Relaxed structures: Fm-3m PbTe(100) on Fd-3m Si(110)

6 cells of PbTe(100) on 6 of Si(110), with [011] along [1-1-1]; the film is strained by +2.2% and −3.6% in the plane and +0.2% along its normal. The learned potential PET-MAD placed the film on the substrate, for up to three pairs of terminations. DFT then relaxed up to 6 Å on each side of the interface, with the rest of the substrate held and the rest of the film rigid, and the same atoms of each slab alone.

The interface (12 H, 42 Pb, 144 Si and 42 Te atoms), relaxed in r2SCAN+rVV10:
240
Lattice="7.6806 5.431 0 -7.6806 10.862 0 0 0 60.48" pbc="T T F"
H 0.008 2.223 7.722
H -1.909 4.58 7.722
H 1.932 4.58 7.722
H 5.772 4.58 7.722
H -3.832 7.654 7.722
H 0.008 7.654 7.722
H 3.848 7.654 7.722
H -5.749 10.012 7.722
H -1.909 10.011 7.722
H 1.932 10.011 7.722
H -3.832 13.085 7.722
H 0.008 13.085 7.722
Si 0.008 1.355 8.938
Si -1.913 5.451 8.937
Si 1.927 5.451 8.937
Si 5.768 5.451 8.937
Si -3.832 6.786 8.938
Si 0.008 6.786 8.938
Si 3.849 6.786 8.938
Si -5.753 10.882 8.937
Si -1.913 10.882 8.937
Si 1.928 10.882 8.937
Si -3.832 12.217 8.938
Si 0.008 12.217 8.938
Si 0.006 2.723 10.838
Si 3.846 2.723 10.838
Si -1.913 4.077 10.836
Si 1.927 4.077 10.836
Si 5.767 4.077 10.836
Si -3.834 8.154 10.838
Si 0.006 8.154 10.838
Si 3.846 8.154 10.838
Si -5.754 9.508 10.836
Si -1.914 9.508 10.836
Si 1.927 9.508 10.836
Si 0.006 13.585 10.838
Si 0.004 1.359 12.75
Si -1.918 5.435 12.752
Si 1.922 5.435 12.752
Si 5.763 5.435 12.752
Si -3.836 6.79 12.75
Si 0.004 6.79 12.75
Si 3.844 6.79 12.75
Si -5.758 10.866 12.752
Si -1.918 10.866 12.752
Si 1.922 10.866 12.752
Si -3.836 12.221 12.75
Si 0.004 12.221 12.75
Si 0 2.716 14.665
Si 3.84 2.716 14.665
Si -1.92 4.073 14.665
Si 1.92 4.073 14.665
Si 5.76 4.073 14.665
Si -3.84 8.147 14.665
Si 0 8.146 14.665
Si 3.84 8.146 14.665
Si -5.76 9.504 14.665
Si -1.92 9.504 14.665
Si 1.92 9.504 14.665
Si 0 13.578 14.665
Si 0 1.358 16.585
Si -1.92 5.431 16.585
Si 1.92 5.431 16.585
Si 5.76 5.431 16.585
Si -3.84 6.789 16.585
Si 0 6.789 16.585
Si 3.84 6.789 16.585
Si -5.76 10.862 16.585
Si -1.92 10.862 16.585
Si 1.92 10.862 16.585
Si -3.84 12.22 16.585
Si 0 12.22 16.585
Si 0 2.716 18.505
Si 3.84 2.715 18.505
Si -1.92 4.073 18.505
Si 1.92 4.073 18.505
Si 5.76 4.073 18.505
Si -3.84 8.147 18.505
Si 0 8.146 18.505
Si 3.84 8.146 18.505
Si -5.76 9.504 18.505
Si -1.92 9.504 18.505
Si 1.92 9.504 18.505
Si 0 13.578 18.505
Si 0 1.358 20.425
Si -1.92 5.431 20.425
Si 1.92 5.431 20.425
Si 5.76 5.431 20.425
Si -3.84 6.789 20.425
Si 0 6.789 20.425
Si 3.84 6.789 20.425
Si -5.76 10.862 20.425
Si -1.92 10.862 20.425
Si 1.92 10.862 20.425
Si -3.84 12.22 20.425
Si 0 12.22 20.425
Si 0 2.716 22.345
Si 3.84 2.715 22.345
Si -1.92 4.073 22.345
Si 1.92 4.073 22.345
Si 5.76 4.073 22.345
Si -3.84 8.147 22.345
Si 0 8.146 22.345
Si 3.84 8.146 22.345
Si -5.76 9.504 22.345
Si -1.92 9.504 22.345
Si 1.92 9.504 22.345
Si 0 13.578 22.345
Si 0 1.358 24.266
Si -1.92 5.431 24.266
Si 1.92 5.431 24.266
Si 5.76 5.431 24.266
Si -3.84 6.789 24.266
Si 0 6.789 24.266
Si 3.84 6.789 24.266
Si -5.76 10.862 24.266
Si -1.92 10.862 24.266
Si 1.92 10.862 24.266
Si -3.84 12.22 24.266
Si 0 12.22 24.266
Si 1.935 3.979 26.1
Si -0.043 8.218 26.13
Si 3.814 8.209 26.127
Si -0.001 2.678 26.2
Si -1.914 4.064 26.21
Si -3.835 8.148 26.204
Si -5.747 9.513 26.224
Si -1.956 9.57 26.245
Si 1.887 9.559 26.217
Si -3.805 13.523 26.238
Si 0.027 13.557 26.227
Si -1.897 14.899 26.163
Si 1.892 5.464 27.858
Si -0.037 6.738 27.914
Si 3.824 6.75 27.92
Si 5.762 5.469 28.002
Si 0.028 1.335 28.139
Si -3.834 6.774 28.124
Si -1.946 5.402 28.166
Si -5.74 10.825 28.201
Si 1.906 10.893 28.183
Si -0.004 12.295 28.244
Si -1.888 10.897 28.253
Si -3.866 12.245 28.27
Si 1.692 4.238 29.791
Si 0.198 8.003 29.82
Si 3.82 7.95 29.886
Si 3.75 3.061 30.018
Si -1.97 3.841 29.976
Si 5.704 4.35 30.024
Si -1.809 9.285 30.027
Si 2.018 9.438 30.034
Si 0.021 2.64 30.1
Si -3.807 8.044 30.077
Si -5.704 9.468 30.139
Si -0.088 13.771 30.112
Te 0.915 6.109 31.546
Pb 4.374 6.077 32.033
Pb -2.654 7.039 32.53
Te -1.497 10.073 32.47
Te -4.099 13.314 32.518
Te -2.586 3.986 32.585
Pb 1.789 9.563 32.815
Pb -5.126 10.346 32.776
Pb -0.826 13.105 32.781
Pb 0.409 2.84 32.929
Te 7.268 5.402 33.332
Te 2.148 12.522 33.374
Te -2.272 6.825 36.34
Te 0.279 3.202 36.421
Pb 7.28 5.446 36.44
Te 4.11 5.928 36.377
Te -4.823 10.456 36.409
Te -1.014 13.142 36.403
Pb 3.502 2.765 36.512
Pb 0.926 6.375 36.532
Pb 4.758 9.08 36.504
Te 1.555 9.533 36.452
Pb -1.676 9.973 36.513
Pb 2.217 12.702 36.464
Te 3.478 2.751 39.608
Pb 0.278 3.203 39.608
Te 7.319 5.466 39.608
Pb 4.118 5.919 39.608
Te 0.918 6.371 39.608
Pb -2.282 6.824 39.608
Te 4.758 9.087 39.608
Pb 1.558 9.539 39.608
Te -1.642 9.992 39.608
Pb -4.842 10.445 39.608
Te 2.198 12.707 39.608
Pb -1.002 13.16 39.608
Pb 3.478 2.751 42.87
Te 0.278 3.203 42.87
Pb 7.319 5.466 42.87
Te 4.118 5.919 42.87
Pb 0.918 6.371 42.87
Te -2.282 6.824 42.87
Pb 4.758 9.087 42.87
Te 1.558 9.539 42.87
Pb -1.642 9.992 42.87
Te -4.842 10.445 42.87
Pb 2.198 12.707 42.87
Te -1.002 13.16 42.87
Te 3.478 2.751 46.132
Pb 0.278 3.203 46.132
Te 7.319 5.466 46.132
Pb 4.118 5.919 46.132
Te 0.918 6.371 46.132
Pb -2.282 6.824 46.132
Te 4.758 9.087 46.132
Pb 1.558 9.539 46.132
Te -1.642 9.992 46.132
Pb -4.842 10.445 46.132
Te 2.198 12.707 46.132
Pb -1.002 13.16 46.132
Te 0.283 3.198 49.418
Te 4.123 5.913 49.418
Te -2.278 6.818 49.418
Te 1.563 9.534 49.418
Te -4.838 10.439 49.418
Te -0.997 13.155 49.418
Pb 3.486 2.749 49.519
Pb 7.326 5.465 49.519
Pb 0.926 6.37 49.519
Pb 4.766 9.085 49.519
Pb -1.634 9.99 49.519
Pb 2.206 12.706 49.519
Pb 0.282 3.208 52.49
Pb 4.122 5.924 52.49
Pb -2.278 6.829 52.49
Pb 1.562 9.544 52.49
Pb -4.838 10.45 52.49
Pb -0.998 13.165 52.49
Te 3.478 2.751 52.647
Te 7.319 5.466 52.647
Te 0.918 6.371 52.647
Te 4.759 9.087 52.647
Te -1.642 9.992 52.647
Te 2.198 12.707 52.647

The strained slab of Fm-3m PbTe(100) alone (42 Pb and 42 Te atoms), relaxed in r2SCAN+rVV10:
84
Lattice="7.6806 5.431 0 -7.6806 10.862 0 0 0 33.6" pbc="T T F"
Te 3.462 2.752 7.024
Te 7.302 5.467 7.024
Te 0.902 6.373 7.024
Te 4.742 9.088 7.024
Te -1.659 9.993 7.024
Te 2.182 12.709 7.024
Pb 0.262 3.206 7.181
Pb 4.102 5.922 7.181
Pb -2.299 6.827 7.181
Pb 1.542 9.542 7.181
Pb -4.859 10.448 7.181
Pb -1.019 13.163 7.181
Pb 3.466 2.75 10.156
Pb 7.307 5.465 10.156
Pb 0.906 6.37 10.156
Pb 4.747 9.086 10.156
Pb -1.654 9.991 10.156
Pb 2.186 12.707 10.156
Te 0.265 3.2 10.254
Te 4.105 5.915 10.254
Te -2.296 6.82 10.254
Te 1.545 9.536 10.254
Te -4.856 10.441 10.254
Te -1.016 13.157 10.254
Te 3.459 2.751 13.537
Pb 0.259 3.204 13.537
Te 7.3 5.467 13.537
Pb 4.099 5.919 13.537
Te 0.899 6.372 13.537
Pb -2.301 6.824 13.537
Te 4.739 9.087 13.537
Pb 1.539 9.54 13.537
Te -1.661 9.992 13.537
Pb -4.861 10.445 13.537
Te 2.179 12.708 13.537
Pb -1.021 13.161 13.537
Pb 3.459 2.751 16.799
Te 0.259 3.204 16.799
Pb 7.3 5.467 16.799
Te 4.099 5.919 16.799
Pb 0.899 6.372 16.799
Te -2.301 6.824 16.799
Pb 4.739 9.087 16.799
Te 1.539 9.54 16.799
Pb -1.661 9.992 16.799
Te -4.861 10.445 16.799
Pb 2.179 12.708 16.799
Te -1.021 13.161 16.799
Te 3.459 2.751 20.061
Pb 0.259 3.204 20.061
Te 7.3 5.467 20.061
Pb 4.099 5.919 20.061
Te 0.899 6.372 20.061
Pb -2.301 6.824 20.061
Te 4.739 9.087 20.061
Pb 1.539 9.54 20.061
Te -1.661 9.992 20.061
Pb -4.861 10.445 20.061
Te 2.179 12.708 20.061
Pb -1.021 13.161 20.061
Te 0.264 3.198 23.347
Te 4.104 5.914 23.347
Te -2.297 6.819 23.347
Te 1.544 9.534 23.347
Te -4.857 10.44 23.347
Te -1.016 13.155 23.347
Pb 3.467 2.749 23.448
Pb 7.307 5.465 23.448
Pb 0.907 6.37 23.448
Pb 4.747 9.086 23.448
Pb -1.653 9.991 23.448
Pb 2.187 12.706 23.448
Pb 0.263 3.209 26.419
Pb 4.103 5.924 26.419
Pb -2.297 6.83 26.419
Pb 1.543 9.545 26.419
Pb -4.857 10.45 26.419
Pb -1.017 13.166 26.419
Te 3.459 2.751 26.576
Te 7.3 5.466 26.576
Te 0.899 6.372 26.576
Te 4.739 9.087 26.576
Te -1.661 9.992 26.576
Te 2.179 12.708 26.576
